Relaxed point defects in AlOZnN (P3m1)

Each is one defect in a periodic cell, named by the atoms that it adds and removes. Nearby atoms may have rearranged, and its site needn't be the most stable one. Unless it was free, the lattice is the bulk crystal's, which may come from another functional.

N in place of one Al atom (Al15N17O16Zn16, charge +1, atomic moments summing to 0.8 μB), loosely relaxed in r2SCAN:
64
Lattice="7.8385 -2.7153 5.1505 7.8385 -2.7153 -5.1505 1.5677 8.146 5.1505" pbc="T T T"
O 7.831 -0.91 -3.083
Zn 9.376 -1.796 -2.454
Zn 7.838 0.871 -2.455
Zn 6.292 -1.8 -2.444
N 6.23 -1.837 -0.469
N 9.412 -1.841 -0.477
N 12.539 -1.801 -0.533
N 4.634 0.937 -0.508
N 7.815 0.924 -0.477
N 10.971 0.901 -0.507
N 9.415 3.611 -0.533
Al 12.609 -3.559 0.024
Al 4.685 -0.888 0.02
Al 7.822 -0.915 -0.047
Al 10.965 -0.913 0.018
Al 6.26 1.849 0.008
Al 9.397 1.804 0.017
Al 7.929 4.552 0.024
O 12.569 -3.624 1.809
O 4.707 -0.888 1.834
O 7.84 -0.906 1.769
O 10.984 -0.909 1.837
O 14.126 -0.913 1.813
O 3.104 1.808 1.806
O 6.258 1.827 1.823
O 9.41 1.82 1.836
O 12.563 1.821 1.805
O 4.701 4.523 1.826
O 7.851 4.548 1.808
O 10.978 4.542 1.813
Zn 6.294 -1.798 2.574
Zn 9.382 -1.807 2.568
Zn 4.678 0.93 2.649
Zn 7.831 0.882 2.567
Zn 10.999 0.919 2.646
Zn 12.562 -1.818 2.673
Zn 14.12 0.9 2.655
Zn 3.125 3.612 2.675
Zn 6.288 3.639 2.66
Zn 9.411 3.64 2.672
Zn 12.545 3.63 2.656
Zn 4.729 6.34 2.66
N 6.6 -1.621 4.6
N 9.09 -1.621 4.598
N 7.845 0.534 4.598
N 11.008 0.924 4.618
N 14.167 0.976 4.63
N 9.402 3.543 4.642
N 6.298 3.556 4.633
N 12.632 3.632 4.63
N 4.663 6.39 4.633
N 7.843 -0.905 4.783
Al 4.707 4.527 5.147
Al 10.916 -0.838 5.173
Al 6.253 1.738 5.177
Al 9.435 1.724 5.173
Al 12.58 1.83 5.166
Al 7.846 4.497 5.171
Al 11.003 4.496 5.159
Al 3.066 7.259 5.178
O 9.39 1.782 6.956
O 7.856 4.518 6.985
O 10.983 4.504 6.974
Zn 9.416 3.584 7.8

N in place of one Al atom (Al15N17O16Zn16, charge -1, atomic moments summing to 0.7 μB), loosely relaxed in r2SCAN:
64
Lattice="7.8385 -2.7153 5.1505 7.8385 -2.7153 -5.1505 1.5677 8.146 5.1505" pbc="T T T"
Zn 9.493 -1.857 -2.497
Zn 7.843 1.002 -2.499
Zn 6.209 -1.849 -2.441
O 7.85 -0.899 -2.394
N 14.158 -4.504 -0.622
N 9.502 -1.853 -0.486
N 12.556 -1.802 -0.528
N 4.726 0.912 -0.515
N 10.981 0.908 -0.527
N 7.848 1.007 -0.488
N 9.422 3.625 -0.528
N 6.212 -1.844 -0.442
Al 7.865 -0.891 -0.315
Al 12.5 -3.57 0.01
Al 4.688 -0.901 0.018
Al 10.991 -0.899 0.018
Al 6.28 1.829 0.015
Al 9.418 1.818 0.017
Al 7.863 4.458 0.012
O 7.885 -0.879 1.655
O 12.555 -3.627 1.792
O 4.683 -0.884 1.836
O 11.02 -0.886 1.818
O 14.095 -0.891 1.797
O 3.152 1.821 1.789
O 6.254 1.84 1.813
O 9.447 1.838 1.817
O 12.546 1.812 1.82
O 4.717 4.531 1.822
O 7.84 4.535 1.793
O 10.98 4.504 1.798
Zn 6.351 -1.765 2.453
Zn 9.371 -1.772 2.62
Zn 7.855 0.854 2.621
Zn 12.556 -1.811 2.675
Zn 4.714 0.932 2.657
Zn 10.974 0.904 2.67
Zn 14.102 0.902 2.656
Zn 3.129 3.616 2.652
Zn 6.279 3.613 2.685
Zn 9.414 3.629 2.675
Zn 12.536 3.614 2.657
Zn 4.705 6.343 2.684
N 9.53 -1.91 4.522
N 7.817 1.067 4.521
N 10.987 0.912 4.632
N 14.115 0.937 4.624
N 6.258 3.635 4.641
N 9.428 3.638 4.636
N 12.575 3.606 4.624
N 4.708 6.316 4.64
N 7.368 -1.185 5.053
Al 10.949 -0.911 5.123
Al 6.287 1.816 5.133
Al 9.39 1.793 5.122
Al 3.148 7.249 5.134
Al 12.541 1.808 5.166
Al 4.705 4.526 5.16
Al 7.837 4.51 5.168
Al 10.998 4.525 5.167
O 9.427 1.819 6.939
O 7.848 4.496 6.986
O 10.995 4.494 6.965
Zn 9.436 3.616 7.808

N in place of one Al atom (Al15N17O16Zn16, charge -3, atomic moments summing to 0.7 μB), loosely relaxed in r2SCAN:
64
Lattice="7.8385 -2.7153 5.1505 7.8385 -2.7153 -5.1505 1.5677 8.146 5.1505" pbc="T T T"
Zn 6.172 -1.87 -2.607
Zn 9.501 -1.857 -2.585
O 7.831 -0.899 -2.465
Zn 7.836 1.001 -2.491
N 6.16 -1.915 -0.598
N 9.498 -1.881 -0.582
N 13.865 -4.677 -0.451
N 12.525 -1.84 -0.468
N 4.754 0.851 -0.511
N 10.992 0.868 -0.527
N 9.416 3.622 -0.532
Al 7.824 -1.016 -0.396
N 7.868 0.945 -0.411
Al 12.488 -3.667 0.036
Al 4.704 -0.961 0.027
Al 10.951 -0.94 0.025
Al 3.172 1.761 0.023
Al 6.244 1.807 -0.021
Al 9.476 1.844 -0.046
Al 7.827 4.493 0.006
O 7.819 -1.162 1.471
O 9.551 1.897 1.749
O 12.445 -3.603 1.842
O 4.721 -0.896 1.835
O 10.941 -0.867 1.825
O 3.226 1.826 1.835
O 12.531 1.785 1.849
O 6.202 1.861 1.775
O 7.843 4.419 1.828
O 4.739 4.541 1.846
O 10.994 4.46 1.834
O 14.052 -0.897 1.892
Zn 7.9 0.801 1.889
Zn 12.445 -1.82 2.693
Zn 4.771 0.874 2.719
Zn 10.949 0.897 2.723
Zn 14.136 0.973 2.696
Zn 3.176 3.614 2.667
Zn 6.279 3.589 2.72
Zn 9.427 3.622 2.717
Zn 12.606 3.611 2.691
Zn 4.629 6.375 2.73
Zn 9.201 -1.527 2.865
Zn 6.514 -1.403 2.969
N 7.821 0.205 3.69
N 9.641 -1.955 4.646
N 14.083 0.859 4.639
N 11 0.888 4.685
N 6.248 3.556 4.677
N 9.403 3.612 4.673
N 12.474 3.589 4.651
N 4.704 6.249 4.682
N 7.846 1.002 4.788
Al 6.22 1.764 5.244
Al 9.46 1.809 5.224
Al 12.566 1.807 5.184
Al 4.706 4.475 5.196
Al 7.811 4.5 5.193
Al 10.965 4.536 5.199
Al 3.154 7.226 5.168
O 9.448 1.842 7.029
O 7.814 4.469 6.965
O 10.977 4.528 6.984
Zn 9.397 3.759 7.819

Zn in place of one O atom (Al16N16O15Zn17, charge +4), loosely relaxed in r2SCAN:
64
Lattice="7.8385 -2.7153 5.1505 7.8385 -2.7153 -5.1505 1.5677 8.146 5.1505" pbc="T T T"
Zn 9.62 -1.929 -2.323
Zn 6.028 -2.042 -2.212
Zn 7.944 1.236 -2.213
N 14.156 -4.477 -0.536
N 12.55 -1.816 -0.536
N 4.721 0.913 -0.479
N 10.996 0.914 -0.525
N 9.424 3.622 -0.506
N 9.412 -1.822 -0.41
N 7.861 0.899 -0.35
N 6.294 -1.812 -0.347
Al 12.459 -3.635 -0.092
Al 11.014 -0.873 0.011
Al 3.129 1.81 0.005
Al 7.877 4.533 0.015
Al 4.685 -0.877 0.059
Al 6.256 1.835 0.055
Al 9.478 1.834 0.062
Al 7.869 -0.914 0.171
Zn 14.649 -3.037 0.961
O 12.774 -3.6 1.765
O 14.231 -1.112 1.759
O 11.111 -0.874 1.803
O 3.061 1.805 1.82
O 12.573 1.778 1.815
O 4.721 4.524 1.803
O 7.862 4.571 1.831
O 10.948 4.596 1.812
O 4.631 -0.881 1.857
O 6.229 1.849 1.854
O 9.477 1.85 1.86
O 7.867 -0.927 2.121
Zn 9.776 -2.004 2.563
Zn 6.066 -1.924 2.567
Zn 7.852 1.13 2.57
Zn 12.471 3.571 2.637
Zn 12.588 -1.786 2.736
Zn 4.676 0.932 2.651
Zn 11.008 0.906 2.703
Zn 14.077 0.897 2.696
Zn 3.161 3.618 2.665
Zn 6.252 3.647 2.661
Zn 9.43 3.655 2.697
Zn 4.7 6.244 2.707
Al 7.96 -0.982 4.043
N 9.483 -1.85 4.501
N 7.814 0.827 4.622
N 14.141 0.91 4.643
N 12.519 3.59 4.6
N 6.289 3.657 4.625
N 4.727 6.344 4.646
N 10.973 0.888 4.651
N 9.391 3.578 4.653
Al 12.54 1.787 5.146
Al 6.246 1.882 5.057
Al 3.143 7.255 5.146
Al 9.415 1.767 5.172
Al 4.713 4.534 5.16
Al 7.862 4.476 5.222
Al 10.959 4.46 5.158
O 9.39 1.767 6.983
O 7.843 4.436 7.021
O 11.034 4.417 6.951
Zn 9.463 3.617 7.841

Zn in place of one O atom (Al16N16O15Zn17, charge -2), loosely relaxed in r2SCAN:
64
Lattice="7.8385 -2.7153 5.1505 7.8385 -2.7153 -5.1505 1.5677 8.146 5.1505" pbc="T T T"
Zn 7.802 -1.682 -3.367
Zn 7.64 0.575 -2.514
Zn 9.652 -2.033 -2.261
Zn 5.987 -1.312 -2.184
N 14.033 -4.529 -0.724
N 12.558 -1.805 -0.52
N 4.723 0.901 -0.501
N 7.869 0.912 -0.462
N 10.98 0.913 -0.517
N 9.389 3.632 -0.533
N 6.219 -1.832 -0.301
N 9.511 -1.859 -0.241
Al 12.527 -3.627 -0.032
Al 7.872 -0.924 -0.018
Al 6.296 1.806 0.009
Al 9.418 1.838 0.022
Al 4.648 -0.891 0.085
Al 11.042 -0.873 0.078
O 11.175 4.21 1.703
O 12.314 -3.583 1.759
O 7.868 -0.888 1.819
O 14.127 -0.848 1.759
O 12.606 1.74 1.8
O 3.167 1.767 1.797
O 6.273 1.872 1.807
O 9.44 1.92 1.824
O 4.659 4.458 1.83
O 7.799 4.688 1.78
O 4.648 -0.839 1.859
O 11.093 -0.789 1.859
Zn 9.509 -1.879 2.442
Zn 6.254 -1.853 2.471
Zn 7.88 0.973 2.546
Zn 6.32 3.69 2.64
Zn 12.598 -1.764 2.662
Zn 14.136 0.865 2.694
Zn 4.754 0.954 2.673
Zn 10.964 1.001 2.684
Zn 12.632 3.5 2.712
Zn 3.05 3.554 2.661
Zn 9.471 3.872 2.659
Zn 4.639 6.259 2.67
N 9.483 -1.842 4.403
N 7.833 0.896 4.505
N 6.273 3.605 4.595
N 9.395 3.582 4.642
N 4.725 6.315 4.602
N 10.964 0.894 4.652
N 14.112 0.898 4.652
N 12.528 3.568 4.654
Al 7.844 -0.955 4.796
Al 10.959 -0.93 5.124
Al 6.298 1.795 5.12
Al 9.368 1.76 5.149
Al 15.681 1.865 5.122
Al 3.138 7.25 5.113
Al 12.535 1.771 5.182
Al 10.964 4.448 5.212
Al 4.722 4.521 5.15
Al 7.831 4.48 5.158
O 9.274 1.642 6.963
O 7.844 4.426 6.953
O 10.887 4.351 6.994
Zn 9.327 3.457 7.819

Zn in place of one O atom (Al16N16O15Zn17, charge -4), loosely relaxed in r2SCAN:
64
Lattice="7.8385 -2.7153 5.1505 7.8385 -2.7153 -5.1505 1.5677 8.146 5.1505" pbc="T T T"
Zn 7.997 -1.624 -3.44
Zn 7.925 0.517 -2.462
Zn 6.188 -1.686 -2.193
Zn 9.621 -1.682 -2.037
N 14.01 -4.553 -0.713
N 9.362 3.619 -0.636
N 12.552 -1.802 -0.488
N 4.73 0.905 -0.541
N 11.002 0.946 -0.527
N 7.831 0.956 -0.429
N 6.2 -1.784 -0.187
Al 12.534 -3.636 -0.023
N 9.47 -1.754 -0.008
Al 6.262 1.835 0.033
Al 9.418 1.864 0.049
Al 4.625 -0.854 0.069
Al 7.814 -0.836 0.146
Al 11.072 -0.814 0.141
O 10.929 3.744 1.535
O 3.344 1.92 1.669
O 7.747 4.021 1.661
O 12.439 -3.631 1.77
O 14.24 -0.971 1.79
O 9.439 1.558 1.77
O 6.166 1.756 1.825
O 12.689 1.773 1.82
O 4.671 4.513 1.81
O 4.511 -0.841 1.851
O 11.259 -0.792 1.898
O 7.755 -0.89 1.969
Zn 9.544 -1.817 2.359
Zn 6.102 -1.87 2.479
Zn 7.823 1.05 2.569
Zn 3.04 3.579 2.64
Zn 12.71 -1.88 2.667
Zn 14.139 0.782 2.674
Zn 4.628 0.922 2.706
Zn 11.029 1.042 2.652
Zn 6.223 3.593 2.68
Zn 12.403 3.627 2.693
Zn 9.434 4.344 2.687
Zn 4.692 6.298 2.66
N 9.514 -1.839 4.326
N 7.83 0.909 4.512
N 10.96 0.943 4.599
N 14.053 0.905 4.605
N 6.25 3.608 4.639
N 9.386 3.647 4.63
N 12.508 3.621 4.646
N 4.72 6.358 4.583
Al 7.859 -0.973 4.72
Al 10.975 -0.89 5.054
Al 9.378 1.814 5.091
Al 15.673 1.798 5.126
Al 3.068 7.248 5.103
Al 6.312 1.784 5.153
Al 12.518 1.806 5.159
Al 7.818 4.508 5.173
Al 10.948 4.508 5.208
Al 4.707 4.581 5.184
O 9.37 1.78 6.889
O 7.812 4.425 6.955
O 10.941 4.374 6.984
Zn 9.354 3.523 7.763

Zn in place of one O atom (Al16N16O15Zn17, charge +3, atomic moments summing to 0.7 μB), relaxed in r2SCAN:
64
Lattice="7.8385 -2.7153 5.1505 7.8385 -2.7153 -5.1505 1.5677 8.146 5.1505" pbc="T T T"
Zn 6.157 -1.88 -2.308
Zn 9.502 -1.84 -2.325
Zn 7.869 1.029 -2.301
N 14.17 -4.492 -0.546
N 12.549 -1.814 -0.509
N 4.689 0.915 -0.502
N 10.986 0.911 -0.516
N 9.409 3.625 -0.506
N 6.276 -1.809 -0.382
N 9.401 -1.808 -0.391
N 7.84 0.897 -0.377
Al 12.546 -3.61 0.007
Al 4.67 -0.879 0.039
Al 11.013 -0.879 0.022
Al 6.237 1.837 0.032
Al 9.451 1.829 0.032
Al 7.855 4.525 0.012
Al 7.84 -0.908 0.167
Zn 15.607 -3.583 1.02
O 12.609 -3.644 1.83
O 14.19 -0.984 1.819
O 4.623 -0.862 1.841
O 11.076 -0.873 1.827
O 3.053 1.803 1.824
O 12.565 1.822 1.827
O 6.202 1.866 1.836
O 9.482 1.873 1.837
O 4.7 4.522 1.816
O 7.85 4.589 1.834
O 10.946 4.629 1.817
O 7.841 -0.91 2.07
Zn 5.958 -1.99 2.588
Zn 9.732 -1.991 2.574
Zn 7.844 1.249 2.579
Zn 12.614 -1.825 2.691
Zn 14.067 0.843 2.677
Zn 4.668 0.935 2.684
Zn 11.013 0.923 2.696
Zn 3.151 3.627 2.671
Zn 12.464 3.615 2.674
Zn 6.242 3.672 2.692
Zn 9.429 3.686 2.688
Zn 4.736 6.281 2.691
Al 7.855 -0.919 3.879
N 9.367 -1.782 4.572
N 7.843 0.832 4.593
N 14.124 0.918 4.638
N 9.407 3.595 4.647
N 12.56 3.622 4.635
N 4.698 6.349 4.649
N 10.979 0.905 4.65
N 6.283 3.605 4.65
Al 10.96 -0.887 5.159
Al 6.272 1.792 5.151
Al 9.418 1.784 5.161
Al 12.548 1.812 5.158
Al 4.713 4.529 5.167
Al 7.848 4.481 5.19
Al 10.98 4.48 5.174
Al 3.122 7.252 5.15
O 9.362 1.744 6.977
O 7.838 4.435 6.993
O 10.991 4.43 6.978
Zn 9.418 3.578 7.837

Zn in place of one O atom (Al16N16O15Zn17, charge -1, atomic moments summing to 0.6 μB), loosely relaxed in r2SCAN:
64
Lattice="7.8385 -2.7153 5.1505 7.8385 -2.7153 -5.1505 1.5677 8.146 5.1505" pbc="T T T"
Zn 7.553 -1.77 -3.395
Zn 7.681 0.573 -2.516
Zn 9.573 -1.891 -2.407
Zn 5.939 -1.119 -2.053
N 14.071 -4.538 -0.662
N 12.566 -1.815 -0.516
N 4.733 0.881 -0.511
N 7.877 0.896 -0.469
N 10.992 0.898 -0.539
N 9.413 3.614 -0.537
N 9.473 -1.857 -0.398
N 6.211 -1.824 -0.252
Al 12.53 -3.632 -0.012
Al 7.867 -0.927 0.013
Al 11.022 -0.897 0.018
Al 6.307 1.794 0.004
Al 9.433 1.811 -0.004
Al 4.629 -0.901 0.137
O 12.288 -3.577 1.777
O 7.894 -0.908 1.842
O 14.142 -0.851 1.76
O 11.041 -0.824 1.808
O 3.192 1.78 1.784
O 12.588 1.756 1.799
O 6.294 1.869 1.807
O 9.464 1.864 1.804
O 11.101 4.374 1.788
O 4.685 4.481 1.827
O 7.891 4.633 1.765
O 4.641 -0.844 1.904
Zn 6.255 -1.853 2.509
Zn 9.515 -1.9 2.482
Zn 12.574 -1.723 2.632
Zn 7.883 0.956 2.559
Zn 3.086 3.578 2.644
Zn 6.338 3.706 2.632
Zn 14.132 0.869 2.684
Zn 4.767 0.964 2.685
Zn 10.987 0.95 2.68
Zn 12.583 3.52 2.704
Zn 9.444 3.686 2.662
Zn 4.624 6.275 2.697
N 9.505 -1.85 4.432
N 7.852 0.888 4.525
N 10.979 0.891 4.645
N 14.117 0.887 4.645
N 6.285 3.605 4.59
N 9.399 3.581 4.633
N 12.538 3.57 4.644
N 4.702 6.312 4.649
Al 7.897 -0.954 4.792
Al 10.987 -0.928 5.12
Al 6.303 1.794 5.121
Al 15.69 1.82 5.102
Al 4.725 4.502 5.145
Al 3.134 7.25 5.143
Al 9.388 1.762 5.156
Al 12.549 1.779 5.176
Al 7.835 4.484 5.167
Al 10.975 4.461 5.169
O 9.294 1.654 6.965
O 7.849 4.434 6.967
O 10.897 4.39 6.959
Zn 9.35 3.477 7.809

Zn in place of one O atom (Al16N16O15Zn17, charge -3, atomic moments summing to 0.6 μB), loosely relaxed in r2SCAN:
64
Lattice="7.8385 -2.7153 5.1505 7.8385 -2.7153 -5.1505 1.5677 8.146 5.1505" pbc="T T T"
Zn 8.179 -1.545 -3.368
Zn 7.975 0.586 -2.473
Zn 6.159 -1.835 -2.407
Zn 9.747 -1.769 -1.945
N 14.008 -4.539 -0.682
N 4.725 0.888 -0.56
N 9.325 3.63 -0.577
N 12.539 -1.802 -0.487
N 10.981 0.946 -0.495
N 6.227 -1.819 -0.397
N 7.826 0.935 -0.446
Al 12.517 -3.629 -0.02
N 9.474 -1.781 0.018
Al 4.66 -0.888 -0.001
Al 6.255 1.811 0.013
Al 7.812 -0.871 0.074
Al 9.395 1.852 0.053
Al 11.059 -0.813 0.165
O 11.011 3.77 1.517
O 3.38 1.9 1.664
O 12.48 -3.634 1.775
O 14.23 -0.978 1.804
O 4.596 -0.877 1.794
O 9.38 1.713 1.805
O 6.206 1.778 1.809
O 12.682 1.754 1.832
O 7.605 4.435 1.794
O 4.623 4.483 1.809
O 7.729 -0.901 1.903
O 11.188 -0.791 1.931
Zn 9.486 -1.817 2.407
Zn 6.13 -1.878 2.522
Zn 7.82 0.99 2.579
Zn 10.983 1.076 2.637
Zn 4.696 6.263 2.626
Zn 12.679 -1.857 2.655
Zn 14.15 0.79 2.682
Zn 4.667 0.894 2.684
Zn 2.991 3.535 2.656
Zn 6.153 3.551 2.689
Zn 12.473 3.617 2.689
Zn 9.53 4.312 2.666
N 9.458 -1.848 4.416
N 7.819 0.908 4.526
N 4.736 6.332 4.545
N 10.948 0.927 4.586
N 14.068 0.894 4.629
N 6.244 3.594 4.644
N 9.391 3.644 4.601
N 12.509 3.609 4.657
Al 7.809 -0.948 4.778
Al 10.979 -0.901 5.058
Al 9.379 1.817 5.088
Al 7.817 4.497 5.139
Al 3.102 7.196 5.069
Al 6.301 1.786 5.164
Al 12.505 1.783 5.163
Al 15.638 1.832 5.166
Al 10.943 4.487 5.238
Al 4.706 4.569 5.189
O 9.377 1.836 6.887
O 7.81 4.459 6.929
O 10.932 4.381 7.022
Zn 9.327 3.548 7.803

Zn in place of one N atom (Al16N15O16Zn17, charge +1), loosely relaxed in r2SCAN:
64
Lattice="7.8385 -2.7153 5.1505 7.8385 -2.7153 -5.1505 1.5677 8.146 5.1505" pbc="T T T"
O 7.631 -0.797 -3.483
Zn 9.407 -1.811 -3.273
Zn 6.323 -1.815 -2.462
Zn 7.855 0.848 -2.463
Zn 9.427 -1.793 -1.096
N 14.061 -4.552 -0.543
N 6.262 -1.812 -0.476
N 12.552 -1.805 -0.471
N 4.74 0.886 -0.549
N 7.837 0.892 -0.48
N 10.983 0.911 -0.472
N 9.36 3.591 -0.544
Al 12.542 -3.629 0.037
Al 4.667 -0.893 0.016
Al 6.253 1.825 0.025
Al 9.398 1.814 0.036
Al 7.829 4.519 0.025
Al 7.64 -0.804 0.229
Al 11.183 -0.785 0.242
O 3.337 1.926 1.662
O 10.965 4.292 1.667
O 12.547 -3.641 1.829
O 4.672 -0.883 1.822
O 14.141 -0.881 1.821
O 6.261 1.802 1.824
O 9.391 1.826 1.828
O 12.578 1.825 1.821
O 4.691 4.521 1.824
O 7.836 4.524 1.838
O 7.796 -0.901 1.975
O 11.023 -0.878 1.986
Zn 6.166 -1.859 2.676
Zn 12.653 -1.865 2.668
Zn 9.412 -1.807 2.709
Zn 4.659 0.926 2.69
Zn 14.094 0.897 2.69
Zn 7.832 0.99 2.672
Zn 10.982 1.028 2.668
Zn 3.131 3.572 2.689
Zn 6.26 3.614 2.66
Zn 9.429 3.669 2.689
Zn 12.5 3.663 2.688
Zn 4.772 6.288 2.672
N 7.836 0.931 4.601
N 10.976 0.946 4.601
N 6.274 3.622 4.629
N 4.724 6.32 4.601
N 9.401 -1.814 4.73
N 14.103 0.902 4.65
N 9.401 3.614 4.674
N 12.531 3.625 4.671
Al 11.049 -0.862 5.047
Al 7.75 -0.872 5.052
Al 3.12 7.147 5.053
Al 6.312 1.828 5.17
Al 9.399 1.774 5.166
Al 12.544 1.788 5.176
Al 7.827 4.519 5.173
Al 4.738 4.551 5.17
Al 10.963 4.305 5.376
O 9.41 1.773 6.972
O 7.817 4.513 6.966
O 10.957 4.488 7.123
Zn 9.312 3.554 7.825

Zn in place of one N atom (Al16N15O16Zn17, charge +5), loosely relaxed in r2SCAN:
64
Lattice="7.8385 -2.7153 5.1505 7.8385 -2.7153 -5.1505 1.5677 8.146 5.1505" pbc="T T T"
O 7.776 -0.872 -3.273
Zn 9.418 -1.804 -3.001
Zn 6.222 -1.847 -2.509
Zn 7.829 0.954 -2.509
N 7.83 0.957 -0.551
N 14.108 -4.533 -0.522
N 6.157 -1.844 -0.546
N 12.612 -1.835 -0.541
N 4.729 0.917 -0.508
N 10.988 0.978 -0.541
N 9.399 3.623 -0.521
Al 12.553 -3.627 0.008
Al 4.593 -0.885 0.004
Al 9.406 1.824 0.009
Al 6.26 1.903 -0.009
Al 7.843 4.528 0.008
Al 7.251 -0.597 0.102
Al 3.21 1.854 0.06
Al 11.628 -0.528 0.165
Zn 9.482 -1.765 0.681
O 7.957 -0.986 1.692
O 12.519 -3.603 1.804
O 4.729 -0.907 1.803
O 10.909 -0.943 1.751
O 14.073 -0.905 1.772
O 6.307 1.781 1.792
O 9.41 1.782 1.804
O 12.523 1.777 1.772
O 7.821 4.515 1.814
O 4.696 4.571 1.792
O 3.208 1.853 1.872
O 10.972 4.455 1.879
Zn 14.098 0.898 2.628
Zn 6.255 3.611 2.648
Zn 9.35 3.596 2.642
Zn 12.578 3.586 2.643
Zn 6.205 -1.885 2.696
Zn 12.627 -1.872 2.703
Zn 4.75 0.896 2.658
Zn 7.865 0.947 2.656
Zn 10.962 1.007 2.702
Zn 3.151 3.667 2.658
Zn 4.756 6.336 2.657
Zn 9.395 -1.826 3.038
N 7.857 0.834 4.591
N 10.997 0.922 4.642
N 14.143 0.924 4.584
N 9.321 3.539 4.604
N 6.226 3.595 4.62
N 12.582 3.586 4.6
N 4.651 6.387 4.592
N 9.417 -1.804 4.892
Al 6.379 1.79 5.121
Al 12.617 1.755 5.142
Al 4.74 4.629 5.122
Al 7.767 -0.907 5.209
Al 9.368 1.704 5.153
Al 7.796 4.501 5.157
Al 3.098 7.18 5.21
Al 10.947 3.864 5.253
O 10.964 4.668 6.844
O 7.838 4.525 6.95
O 9.418 1.834 6.953
Zn 9.309 3.602 7.847

Zn in place of one N atom (Al16N15O16Zn17, charge -1, atomic moments summing to 1.1 μB), loosely relaxed in r2SCAN:
64
Lattice="7.8385 -2.7153 5.1505 7.8385 -2.7153 -5.1505 1.5677 8.146 5.1505" pbc="T T T"
O 7.655 -0.827 -3.498
Zn 9.394 -1.82 -3.1
Zn 6.362 -1.816 -2.404
Zn 7.894 0.781 -2.39
Zn 9.441 -1.794 -0.929
N 14.067 -4.561 -0.536
N 4.727 0.895 -0.544
N 9.353 3.6 -0.537
N 6.188 -1.804 -0.431
N 12.65 -1.806 -0.414
N 7.794 0.966 -0.422
N 11.032 0.996 -0.414
Al 4.647 -0.874 0.043
Al 7.822 4.516 0.041
Al 12.549 -3.631 0.063
Al 7.684 -0.82 0.148
Al 6.227 1.833 0.07
Al 9.4 1.822 0.063
Al 11.167 -0.794 0.166
O 3.289 1.901 1.643
O 10.949 4.323 1.65
O 12.574 -3.65 1.861
O 4.642 -0.86 1.853
O 7.759 -0.872 1.944
O 14.205 -0.88 1.868
O 6.214 1.813 1.872
O 9.396 1.852 1.86
O 12.611 1.88 1.868
O 4.678 4.474 1.872
O 7.832 4.522 1.859
O 11.081 -0.844 1.96
Zn 9.419 -1.803 2.574
Zn 6.165 -1.825 2.675
Zn 12.667 -1.847 2.663
Zn 14.109 0.905 2.726
Zn 7.819 0.987 2.666
Zn 11.004 1.032 2.663
Zn 6.263 3.615 2.716
Zn 9.446 3.701 2.747
Zn 4.766 6.277 2.665
Zn 4.582 0.933 2.765
Zn 3.1 3.505 2.765
Zn 12.461 3.733 2.762
N 9.397 -1.816 4.632
N 7.859 0.908 4.605
N 10.978 0.93 4.607
N 4.716 6.351 4.604
N 14.097 0.897 4.688
N 9.369 3.545 4.72
N 6.287 3.63 4.683
N 12.573 3.55 4.73
Al 7.772 -0.896 5.037
Al 11.015 -0.881 5.029
Al 3.11 7.177 5.036
Al 9.405 1.745 5.193
Al 6.358 1.825 5.214
Al 12.541 1.76 5.22
Al 7.847 4.531 5.209
Al 4.76 4.594 5.214
Al 10.97 4.346 5.299
O 9.415 1.735 7.003
O 7.831 4.522 7.005
O 10.963 4.439 7.096
Zn 9.34 3.537 7.825

Zn in place of one N atom (Al16N15O16Zn17, charge -3), loosely relaxed in r2SCAN:
64
Lattice="7.8385 -2.7153 5.1505 7.8385 -2.7153 -5.1505 1.5677 8.146 5.1505" pbc="T T T"
O 7.605 -0.842 -3.593
Zn 9.354 -1.84 -3.226
Zn 6.434 -1.836 -2.368
Zn 8.05 0.609 -2.287
Zn 9.537 -1.736 -1.062
N 14.058 -4.582 -0.581
N 4.734 0.897 -0.596
N 9.332 3.603 -0.58
N 6.175 -1.808 -0.396
N 12.736 -1.822 -0.287
N 7.783 1.005 -0.32
N 11.061 1.078 -0.286
Al 4.649 -0.851 0.039
Al 7.807 4.507 0.036
Al 12.576 -3.648 0.112
Al 7.75 -0.846 0.061
Al 11.202 -0.774 0.13
Al 6.197 1.824 0.118
Al 9.399 1.853 0.112
O 3.242 1.871 1.506
O 10.912 4.292 1.559
O 4.629 -0.825 1.847
O 12.603 -3.701 1.909
O 7.773 -0.882 1.896
O 14.311 -0.877 1.928
O 6.116 1.793 1.923
O 9.367 1.903 1.908
O 12.666 1.97 1.928
O 4.61 4.399 1.924
O 7.805 4.506 1.86
O 11.105 -0.829 1.955
Zn 9.431 -1.796 2.501
Zn 12.728 -1.855 2.611
Zn 6.146 -1.799 2.625
Zn 7.768 0.99 2.626
Zn 11.028 1.089 2.611
Zn 4.742 6.231 2.625
Zn 14.112 0.907 2.768
Zn 6.222 3.593 2.75
Zn 9.465 3.773 2.783
Zn 4.35 0.925 2.883
Zn 2.973 3.299 2.886
Zn 12.392 3.953 2.864
N 9.38 -1.826 4.547
N 7.887 0.91 4.57
N 10.983 0.936 4.554
N 4.732 6.375 4.57
N 14.075 0.885 4.729
N 6.292 3.632 4.725
N 9.361 3.535 4.754
N 12.601 3.521 4.831
Al 11.007 -0.886 4.921
Al 7.759 -0.897 4.96
Al 3.103 7.168 4.961
Al 9.427 1.736 5.19
Al 10.982 4.42 5.213
Al 7.852 4.533 5.231
Al 12.517 1.739 5.269
Al 6.419 1.822 5.274
Al 4.788 4.648 5.273
O 9.439 1.705 6.998
O 7.833 4.521 7.023
O 10.962 4.457 7.049
Zn 9.354 3.505 7.776
